Relaxed crystal structures

Li4RuH5 (I4/m), relaxed in r2SCAN:
{"group": "I4/m", "cell": {"a": 6.375, "c": 3.903}, "sites": [["Li", "8h", 0.2181, 0.3846, 0], ["Ru", "2a", 0, 0, 0], ["H", "2b", 0, 0, 0.5], ["H", "8h", 0.0629, 0.7344, 0]]}

Li3Pt2H3 (I4/mmm), relaxed in PBEsol:
{"group": "I4/mmm", "cell": {"a": 2.945, "c": 17.647}, "sites": [["H", "2a", 0, 0, 0], ["Li", "2b", 0, 0, 0.5], ["Pt", "4e", 0, 0, 0.0986], ["H", "4e", 0, 0, 0.1931], ["Li", "4e", 0, 0, 0.3158]]}

Li3Pt2H3 (I4/mmm), relaxed in r2SCAN:
{"group": "I4/mmm", "cell": {"a": 3.034, "c": 17.213}, "sites": [["H", "2a", 0, 0, 0], ["Li", "2b", 0, 0, 0.5], ["Pt", "4e", 0, 0, 0.0997], ["H", "4e", 0, 0, 0.1952], ["Li", "4e", 0, 0, 0.3179]]}

LiNiH (P4/mmm), relaxed in r2SCAN:
{"group": "P4/mmm", "cell": {"a": 2.714, "c": 3.292}, "sites": [["Ni", "1a", 0, 0, 0], ["H", "1b", 0, 0, 0.5], ["Li", "1d", 0.5, 0.5, 0.5]]}

Li3Pt3H2 (Cmmm), relaxed in PBEsol:
{"group": "Cmmm", "cell": {"a": 11.724, "b": 3.943, "c": 3.596}, "sites": [["Pt", "2a", 0, 0, 0], ["Pt", "4g", 0.3358, 0, 0], ["H", "4h", 0.332, 0, 0.5], ["Li", "2c", 0.5, 0, 0.5], ["Li", "4h", 0.1615, 0, 0.5]]}

Li2Pt2H3 (Pmmm), relaxed in PBEsol:
{"group": "Pmmm", "cell": {"a": 6.23, "b": 2.862, "c": 3.54}, "sites": [["H", "1a", 0, 0, 0], ["Pt", "2i", 0.2775, 0, 0], ["H", "2j", 0.2726, 0, 0.5], ["Li", "1g", 0, 0.5, 0.5], ["Li", "1h", 0.5, 0.5, 0.5]]}

Li3Pt3H4 (Pmmm), relaxed in PBEsol:
{"group": "Pmmm", "cell": {"a": 9.031, "b": 2.851, "c": 3.551}, "sites": [["H", "1a", 0, 0, 0], ["Pt", "2i", 0.191, 0, 0], ["H", "2j", 0.1881, 0, 0.5], ["Pt", "1b", 0.5, 0, 0], ["H", "1d", 0.5, 0, 0.5], ["Li", "1g", 0, 0.5, 0.5], ["Li", "2l", 0.3438, 0.5, 0.5]]}

Li3Pt3H4 (Pmmm), relaxed in r2SCAN:
{"group": "Pmmm", "cell": {"a": 9.099, "b": 2.885, "c": 3.538}, "sites": [["H", "1a", 0, 0, 0], ["Pt", "2i", 0.19, 0, 0], ["H", "2j", 0.1883, 0, 0.5], ["Pt", "1b", 0.5, 0, 0], ["H", "1d", 0.5, 0, 0.5], ["Li", "1g", 0, 0.5, 0.5], ["Li", "2l", 0.3433, 0.5, 0.5]]}

Li3Pt3H4 (P-3m1), relaxed in r2SCAN:
{"group": "P-3m1", "cell": {"a": 2.817, "c": 13.905}, "sites": [["Li", "1a", 0, 0, 0], ["H", "2d", "1/3", "2/3", 0.0605], ["Pt", "2d", "1/3", "2/3", 0.177], ["H", "2d", "1/3", "2/3", 0.2945], ["Li", "2d", "1/3", "2/3", 0.6543], ["Pt", "1b", 0, 0, 0.5]]}

Li3Pt3H4 (P2/m), relaxed in r2SCAN:
{"group": "P2/m", "cell": {"a": 6.692, "b": 3.55, "c": 4.179, "beta": 110.99}, "sites": [["H", "1a", 0, 0, 0], ["Pt", "2m", 0.1872, 0, 0.8083], ["Pt", "1g", 0.5, 0, 0.5], ["H", "2n", 0.1838, 0.5, 0.8034], ["H", "1h", 0.5, 0.5, 0.5], ["Li", "2n", 0.1656, 0.5, 0.308], ["Li", "1e", 0.5, 0.5, 0]]}
